Relaxed structures from a DFT study of interstitial Ag at the 30° Shockley partial in Si (Fd-3m)

They can include metastable forms and reference structures, such as a clean host or a free molecule. Learned potentials proposed many of the starting structures, and made any amorphous part.

The defect in the perfect supercell (AgSi576, charge +1), relaxed in r2SCAN:
577
Lattice="20.0042 -18.8602 0 20.0042 18.8602 0 0 0 15.3993" pbc="T T T"
Si 20.005 -16.5 0.001
Si 22.227 -15.716 0.001
Si 15.558 -13.355 0.001
Si 22.225 -13.359 0.001
Si 17.781 -12.572 0.001
Si 24.447 -12.575 0.001
Si 11.112 -10.214 0
Si 17.779 -10.215 0.001
Si 24.445 -10.218 0.001
Si 13.335 -9.43 0
Si 20.002 -9.431 0.001
Si 26.667 -9.434 0.002
Si 13.335 -7.073 0
Si 20 -7.074 0
Si 26.661 -7.076 0.003
Si 8.891 -6.287 0
Si 15.557 -6.288 0
Si 22.222 -6.288 0.001
Si 28.883 -6.291 0.008
Si 8.891 -3.93 0.001
Si 15.556 -3.931 0
Si 22.219 -3.931 0.001
Si 28.86 -3.933 0.01
Si 35.577 -3.936 0.021
Si 4.454 -3.143 0.003
Si 11.113 -3.145 0.001
Si 17.778 -3.146 0
Si 24.44 -3.142 0.002
Si 4.448 -0.786 0.002
Si 11.113 -0.789 0.001
Si 17.779 -0.789 0
Si 24.444 -0.785 0.001
Si 31.108 -0.754 0.011
Si 37.789 -0.782 0.004
Si 0.004 0.003 0.002
Si 6.67 -0.001 0.001
Si 13.335 -0.005 0.001
Si 20.001 -0.002 0
Si 26.665 0.003 0.002
Si 33.339 0.011 0.008
Si 6.667 2.356 0.001
Si 13.335 2.352 0.002
Si 20.003 2.355 0
Si 26.668 2.361 0.001
Si 33.338 2.368 0.003
Si 8.89 3.14 0.001
Si 15.559 3.132 0.003
Si 22.224 3.143 0
Si 28.889 3.15 0.002
Si 35.563 3.148 0.002
Si 8.888 5.497 0.001
Si 15.562 5.488 0.007
Si 22.226 5.5 0.001
Si 28.892 5.506 0.001
Si 11.111 6.279 0.002
Si 17.783 6.279 0.002
Si 24.448 6.287 0
Si 31.115 6.29 0.001
Si 11.109 8.637 0.004
Si 17.786 8.636 0.005
Si 24.45 8.644 0.001
Si 13.334 9.417 0.007
Si 20.007 9.426 0.002
Si 26.671 9.431 0
Si 13.346 11.774 0.021
Si 20.012 11.784 0.005
Si 26.673 11.788 0
Si 15.563 12.569 0.007
Si 22.233 12.573 0.002
Si 22.238 14.93 0.007
Si 17.791 15.722 0.007
Si 31.06 -3.104 0.086
Si 18.893 -15.715 1.926
Si 18.891 -13.358 1.926
Si 25.558 -13.361 1.926
Si 14.446 -12.571 1.926
Si 21.114 -12.574 1.926
Si 14.446 -10.214 1.925
Si 21.112 -10.217 1.926
Si 27.779 -10.22 1.926
Si 10.001 -9.429 1.925
Si 16.668 -9.43 1.925
Si 23.334 -9.432 1.926
Si 10.002 -7.072 1.925
Si 16.667 -7.073 1.925
Si 23.331 -7.075 1.926
Si 30 -7.078 1.928
Si 12.224 -6.287 1.925
Si 18.889 -6.288 1.925
Si 25.552 -6.288 1.928
Si 32.222 -6.292 1.932
Si 5.561 -3.93 1.927
Si 12.224 -3.931 1.925
Si 18.888 -3.932 1.925
Si 25.544 -3.931 1.929
Si 32.233 -3.934 1.946
Si 7.783 -3.144 1.926
Si 14.446 -3.146 1.925
Si 21.108 -3.144 1.924
Si 27.762 -3.139 1.935
Si 34.452 -3.137 1.932
Si 1.114 -0.785 1.926
Si 7.78 -0.787 1.926
Si 14.446 -0.789 1.926
Si 21.111 -0.787 1.925
Si 27.775 -0.782 1.927
Si 34.453 -0.78 1.928
Si 3.336 0.001 1.926
Si 10.002 -0.003 1.926
Si 16.669 -0.006 1.926
Si 23.332 0.001 1.925
Si 29.994 0.017 1.936
Si 36.676 0.004 1.927
Si 3.334 2.357 1.926
Si 10.001 2.354 1.926
Si 16.671 2.35 1.927
Si 23.335 2.358 1.925
Si 30 2.372 1.929
Si 36.674 2.361 1.926
Si 5.556 3.142 1.926
Si 12.224 3.138 1.926
Si 18.892 3.139 1.926
Si 25.556 3.146 1.925
Si 32.225 3.15 1.928
Si 12.224 5.495 1.926
Si 18.894 5.496 1.927
Si 25.559 5.503 1.925
Si 32.227 5.506 1.926
Si 7.777 6.283 1.926
Si 14.447 6.278 1.927
Si 21.116 6.284 1.926
Si 27.78 6.291 1.925
Si 14.45 8.635 1.929
Si 21.118 8.641 1.926
Si 27.782 8.647 1.925
Si 9.998 9.425 1.927
Si 16.671 9.424 1.926
Si 23.339 9.429 1.926
Si 16.676 11.782 1.931
Si 23.342 11.786 1.927
Si 18.897 12.572 1.927
Si 25.563 12.573 1.926
Si 18.901 14.93 1.929
Si 21.122 15.718 1.927
Si 20.004 -16.501 3.85
Si 22.227 -15.717 3.85
Si 15.557 -13.357 3.85
Si 22.225 -13.36 3.85
Si 17.78 -12.573 3.85
Si 24.447 -12.575 3.85
Si 11.112 -10.213 3.85
Si 17.779 -10.216 3.85
Si 24.445 -10.218 3.85
Si 13.335 -9.429 3.85
Si 20.001 -9.431 3.85
Si 26.668 -9.433 3.85
Si 13.335 -7.072 3.85
Si 19.999 -7.074 3.85
Si 26.665 -7.076 3.85
Si 8.892 -6.287 3.85
Si 15.557 -6.288 3.85
Si 22.22 -6.288 3.85
Si 28.887 -6.289 3.85
Si 8.893 -3.93 3.85
Si 15.556 -3.931 3.85
Si 22.215 -3.931 3.85
Si 28.885 -3.931 3.85
Si 35.567 -3.93 3.85
Si 4.449 -3.143 3.85
Si 11.115 -3.145 3.85
Si 17.779 -3.147 3.85
Si 24.433 -3.142 3.85
Si 31.106 -3.137 3.85
Si 4.447 -0.786 3.85
Si 11.113 -0.788 3.85
Si 17.78 -0.791 3.85
Si 24.442 -0.785 3.85
Si 31.115 -0.778 3.85
Si 37.788 -0.784 3.85
Si 0.002 0.002 3.85
Si 6.669 -0.001 3.85
Si 13.335 -0.004 3.85
Si 20.001 -0.003 3.85
Si 26.663 0.005 3.85
Si 33.338 0.006 3.85
Si 6.667 2.356 3.85
Si 13.335 2.353 3.85
Si 20.003 2.354 3.85
Si 26.666 2.362 3.85
Si 33.339 2.363 3.85
Si 8.89 3.14 3.85
Si 15.558 3.137 3.85
Si 22.224 3.142 3.85
Si 35.562 3.147 3.85
Si 28.886 3.156 3.85
Si 8.889 5.497 3.85
Si 15.56 5.493 3.85
Si 22.227 5.499 3.85
Si 28.891 5.51 3.85
Si 11.111 6.281 3.85
Si 17.782 6.282 3.85
Si 24.448 6.287 3.85
Si 31.115 6.291 3.85
Si 11.111 8.639 3.85
Si 17.784 8.639 3.85
Si 24.45 8.644 3.85
Si 13.334 9.423 3.85
Si 20.006 9.427 3.85
Si 26.672 9.431 3.85
Si 13.337 11.781 3.85
Si 20.008 11.785 3.85
Si 26.674 11.788 3.85
Si 15.558 12.572 3.85
Si 22.23 12.573 3.85
Si 22.232 14.93 3.85
Si 17.785 15.719 3.85
Si 18.893 -15.715 5.775
Si 18.891 -13.358 5.775
Si 25.558 -13.361 5.775
Si 14.446 -12.571 5.775
Si 21.114 -12.574 5.775
Si 14.446 -10.214 5.775
Si 21.112 -10.217 5.775
Si 27.779 -10.22 5.774
Si 10.001 -9.429 5.775
Si 16.668 -9.43 5.775
Si 23.334 -9.432 5.775
Si 10.002 -7.072 5.775
Si 16.667 -7.073 5.775
Si 23.331 -7.075 5.774
Si 30 -7.078 5.772
Si 12.224 -6.287 5.775
Si 18.889 -6.288 5.775
Si 25.552 -6.288 5.773
Si 32.222 -6.292 5.769
Si 5.561 -3.93 5.774
Si 12.224 -3.931 5.775
Si 18.888 -3.932 5.776
Si 25.544 -3.931 5.771
Si 32.233 -3.934 5.755
Si 7.783 -3.144 5.774
Si 14.446 -3.146 5.775
Si 21.108 -3.144 5.776
Si 27.762 -3.139 5.765
Si 34.452 -3.137 5.769
Si 1.114 -0.785 5.774
Si 7.78 -0.787 5.775
Si 14.446 -0.789 5.775
Si 21.111 -0.787 5.775
Si 27.775 -0.782 5.773
Si 34.453 -0.78 5.772
Si 3.336 0.001 5.775
Si 10.002 -0.003 5.775
Si 16.669 -0.006 5.774
Si 23.332 0.001 5.775
Si 29.994 0.017 5.765
Si 36.676 0.004 5.773
Si 3.334 2.357 5.775
Si 10.001 2.354 5.775
Si 16.671 2.35 5.774
Si 23.335 2.358 5.775
Si 30 2.372 5.772
Si 36.674 2.361 5.774
Si 5.556 3.142 5.775
Si 12.224 3.138 5.775
Si 18.892 3.139 5.775
Si 25.556 3.146 5.776
Si 32.225 3.15 5.773
Si 12.224 5.495 5.774
Si 18.894 5.496 5.774
Si 25.559 5.503 5.775
Si 32.227 5.506 5.774
Si 7.777 6.283 5.775
Si 14.447 6.278 5.774
Si 21.116 6.284 5.775
Si 27.78 6.291 5.776
Si 14.45 8.635 5.771
Si 21.118 8.641 5.774
Si 27.782 8.647 5.776
Si 9.998 9.425 5.773
Si 16.671 9.424 5.774
Si 23.339 9.429 5.775
Si 16.676 11.782 5.77
Si 23.342 11.786 5.774
Si 18.897 12.572 5.774
Si 25.563 12.573 5.775
Si 18.901 14.93 5.771
Si 21.122 15.718 5.774
Si 31.06 -3.104 7.614
Si 20.005 -16.5 7.699
Si 22.227 -15.716 7.7
Si 15.558 -13.355 7.7
Si 22.225 -13.359 7.7
Si 17.781 -12.572 7.7
Si 24.447 -12.575 7.699
Si 11.112 -10.214 7.7
Si 17.779 -10.215 7.7
Si 24.445 -10.218 7.699
Si 13.335 -9.43 7.7
Si 20.002 -9.431 7.7
Si 26.667 -9.434 7.698
Si 13.335 -7.073 7.7
Si 20 -7.074 7.7
Si 26.661 -7.076 7.698
Si 8.891 -6.287 7.7
Si 15.557 -6.288 7.7
Si 22.222 -6.288 7.7
Si 28.883 -6.291 7.693
Si 8.891 -3.93 7.7
Si 15.556 -3.931 7.7
Si 22.219 -3.931 7.7
Si 28.86 -3.933 7.69
Si 35.577 -3.936 7.68
Si 4.454 -3.143 7.698
Si 11.113 -3.145 7.7
Si 17.778 -3.146 7.701
Si 24.44 -3.142 7.699
Si 4.448 -0.786 7.699
Si 11.113 -0.789 7.7
Si 17.779 -0.789 7.7
Si 24.444 -0.785 7.7
Si 31.108 -0.754 7.69
Si 37.789 -0.782 7.696
Si 0.004 0.003 7.699
Si 6.67 -0.001 7.7
Si 13.335 -0.005 7.7
Si 20.001 -0.002 7.7
Si 26.665 0.003 7.699
Si 33.339 0.011 7.693
Si 6.667 2.356 7.699
Si 13.335 2.352 7.699
Si 20.003 2.355 7.7
Si 26.668 2.361 7.7
Si 33.338 2.368 7.698
Si 8.89 3.14 7.7
Si 15.559 3.132 7.698
Si 22.224 3.143 7.7
Si 28.889 3.15 7.699
Si 35.563 3.148 7.699
Si 8.888 5.497 7.699
Si 15.562 5.488 7.694
Si 22.226 5.5 7.7
Si 28.892 5.506 7.7
Si 11.111 6.279 7.699
Si 17.783 6.279 7.699
Si 24.448 6.287 7.7
Si 31.115 6.29 7.7
Si 11.109 8.637 7.696
Si 17.786 8.636 7.696
Si 24.45 8.644 7.7
Si 13.334 9.417 7.694
Si 20.007 9.426 7.699
Si 26.671 9.431 7.7
Si 13.346 11.774 7.68
Si 20.012 11.784 7.696
Si 26.673 11.788 7.7
Si 15.563 12.569 7.693
Si 22.233 12.573 7.699
Si 22.238 14.93 7.694
Si 17.791 15.722 7.694
Si 32.162 -3.883 9.514
Si 18.896 -15.712 9.624
Si 18.892 -13.356 9.624
Si 25.557 -13.362 9.624
Si 14.446 -12.571 9.625
Si 21.115 -12.573 9.625
Si 14.446 -10.214 9.625
Si 21.113 -10.216 9.625
Si 27.775 -10.223 9.624
Si 10.001 -9.429 9.625
Si 16.669 -9.43 9.625
Si 23.335 -9.431 9.625
Si 10.001 -7.072 9.625
Si 16.668 -7.073 9.625
Si 23.332 -7.074 9.625
Si 29.979 -7.085 9.623
Si 12.224 -6.287 9.625
Si 18.89 -6.288 9.625
Si 25.554 -6.287 9.623
Si 32.203 -6.322 9.585
Si 5.559 -3.93 9.625
Si 12.224 -3.931 9.625
Si 18.889 -3.931 9.625
Si 25.549 -3.93 9.623
Si 7.781 -3.145 9.625
Si 14.446 -3.146 9.625
Si 21.11 -3.144 9.625
Si 27.768 -3.138 9.622
Si 34.474 -3.109 9.585
Si 1.116 -0.783 9.623
Si 7.779 -0.788 9.625
Si 14.446 -0.789 9.625
Si 21.112 -0.788 9.625
Si 27.775 -0.781 9.625
Si 34.453 -0.758 9.623
Si 3.338 0.001 9.624
Si 10.002 -0.004 9.625
Si 16.669 -0.005 9.625
Si 23.333 0 9.625
Si 29.995 0.011 9.622
Si 36.681 0.01 9.62
Si 3.334 2.358 9.624
Si 10 2.353 9.624
Si 16.67 2.352 9.624
Si 23.335 2.357 9.625
Si 30.002 2.367 9.624
Si 36.676 2.367 9.624
Si 5.557 3.141 9.624
Si 12.223 3.135 9.624
Si 18.891 3.139 9.625
Si 25.557 3.145 9.625
Si 32.226 3.149 9.624
Si 12.222 5.492 9.623
Si 18.894 5.496 9.624
Si 25.559 5.502 9.625
Si 32.227 5.506 9.625
Si 7.776 6.28 9.624
Si 14.45 6.263 9.619
Si 21.115 6.284 9.625
Si 27.781 6.289 9.625
Si 14.459 8.617 9.605
Si 21.118 8.641 9.624
Si 27.783 8.646 9.625
Si 9.994 9.418 9.62
Si 16.677 9.417 9.623
Si 23.339 9.429 9.625
Si 16.685 11.775 9.605
Si 23.341 11.786 9.624
Si 18.905 12.569 9.623
Si 25.563 12.573 9.625
Si 18.919 14.927 9.605
Si 21.136 15.72 9.619
Si 20.01 -16.492 11.55
Si 22.232 -15.712 11.55
Si 15.558 -13.355 11.55
Si 22.227 -13.356 11.55
Si 17.781 -12.572 11.55
Si 24.449 -12.574 11.55
Si 11.112 -10.214 11.55
Si 17.779 -10.215 11.55
Si 24.445 -10.217 11.55
Si 13.335 -9.43 11.55
Si 20.002 -9.431 11.55
Si 26.668 -9.434 11.55
Si 13.335 -7.073 11.55
Si 20 -7.074 11.55
Si 26.66 -7.077 11.55
Si 15.557 -6.288 11.55
Si 22.222 -6.288 11.55
Si 28.882 -6.291 11.55
Si 8.891 -3.93 11.55
Si 15.556 -3.931 11.55
Si 22.22 -3.931 11.55
Si 28.866 -3.936 11.55
Si 35.694 -3.883 11.55
Si 11.113 -3.145 11.55
Si 17.779 -3.146 11.55
Si 24.442 -3.143 11.55
Si 4.446 -0.787 11.55
Si 11.113 -0.788 11.55
Si 17.78 -0.789 11.55
Si 24.444 -0.786 11.55
Si 31.113 -0.758 11.55
Si 37.8 -0.756 11.55
Si 0.016 0.014 11.55
Si 6.668 -0.003 11.55
Si 13.335 -0.004 11.55
Si 20.001 -0.002 11.55
Si 26.665 0.004 11.55
Si 6.665 2.353 11.55
Si 13.335 2.353 11.55
Si 20.003 2.355 11.55
Si 26.668 2.361 11.55
Si 8.887 3.134 11.55
Si 15.558 3.135 11.55
Si 22.224 3.142 11.55
Si 8.881 5.489 11.55
Si 22.226 5.499 11.55
Si 28.892 5.505 11.55
Si 11.105 6.264 11.55
Si 17.782 6.28 11.55
Si 24.448 6.287 11.55
Si 31.115 6.289 11.55
Si 11.088 8.618 11.55
Si 17.787 8.637 11.55
Si 24.45 8.644 11.55
Si 13.335 9.314 11.55
Si 20.008 9.426 11.55
Si 26.672 9.431 11.55
Si 13.335 11.645 11.55
Si 20.011 11.783 11.55
Si 26.673 11.788 11.55
Si 15.606 12.538 11.55
Si 22.232 12.572 11.55
Si 17.888 15.754 11.55
Si 8.891 -6.287 11.55
Ag 33.34 -4.719 11.55
Si 4.45 -3.144 11.55
Si 31.067 -3.109 11.55
Si 33.339 0.012 11.55
Si 33.339 2.369 11.55
Si 28.89 3.149 11.55
Si 35.564 3.148 11.55
Si 15.561 5.492 11.55
Si 22.234 14.929 11.55
Si 18.896 -15.712 13.476
Si 18.892 -13.356 13.475
Si 25.557 -13.362 13.475
Si 14.446 -12.571 13.475
Si 21.115 -12.573 13.475
Si 14.446 -10.214 13.475
Si 21.113 -10.216 13.475
Si 27.775 -10.223 13.476
Si 10.001 -9.429 13.475
Si 16.669 -9.43 13.475
Si 23.335 -9.431 13.475
Si 10.001 -7.072 13.475
Si 16.668 -7.073 13.475
Si 23.332 -7.074 13.475
Si 29.979 -7.085 13.477
Si 12.224 -6.287 13.475
Si 18.89 -6.288 13.475
Si 25.554 -6.287 13.476
Si 32.203 -6.322 13.515
Si 5.559 -3.93 13.475
Si 12.224 -3.931 13.475
Si 18.889 -3.931 13.475
Si 25.549 -3.93 13.476
Si 7.781 -3.145 13.475
Si 14.446 -3.146 13.475
Si 21.11 -3.144 13.475
Si 27.768 -3.138 13.478
Si 34.474 -3.109 13.515
Si 1.116 -0.783 13.477
Si 7.779 -0.788 13.475
Si 14.446 -0.789 13.475
Si 21.112 -0.788 13.475
Si 27.775 -0.781 13.475
Si 34.452 -0.758 13.477
Si 3.338 0.001 13.476
Si 10.002 -0.004 13.475
Si 16.669 -0.005 13.475
Si 23.333 0 13.475
Si 29.995 0.011 13.478
Si 36.681 0.01 13.479
Si 3.334 2.358 13.476
Si 10 2.353 13.475
Si 16.67 2.352 13.475
Si 23.335 2.357 13.475
Si 30.002 2.367 13.476
Si 36.676 2.367 13.476
Si 5.557 3.141 13.475
Si 12.223 3.135 13.476
Si 18.891 3.139 13.475
Si 25.557 3.145 13.475
Si 32.226 3.149 13.476
Si 12.222 5.492 13.477
Si 18.894 5.496 13.475
Si 25.559 5.502 13.475
Si 32.227 5.506 13.475
Si 7.776 6.28 13.476
Si 14.45 6.263 13.481
Si 21.115 6.284 13.475
Si 27.781 6.289 13.475
Si 14.459 8.617 13.495
Si 21.118 8.641 13.475
Si 27.783 8.646 13.475
Si 9.994 9.418 13.479
Si 16.677 9.417 13.477
Si 23.339 9.429 13.475
Si 16.685 11.775 13.495
Si 23.341 11.786 13.475
Si 18.905 12.569 13.477
Si 25.563 12.573 13.475
Si 18.919 14.927 13.495
Si 21.136 15.72 13.481
Si 32.161 -3.883 13.586
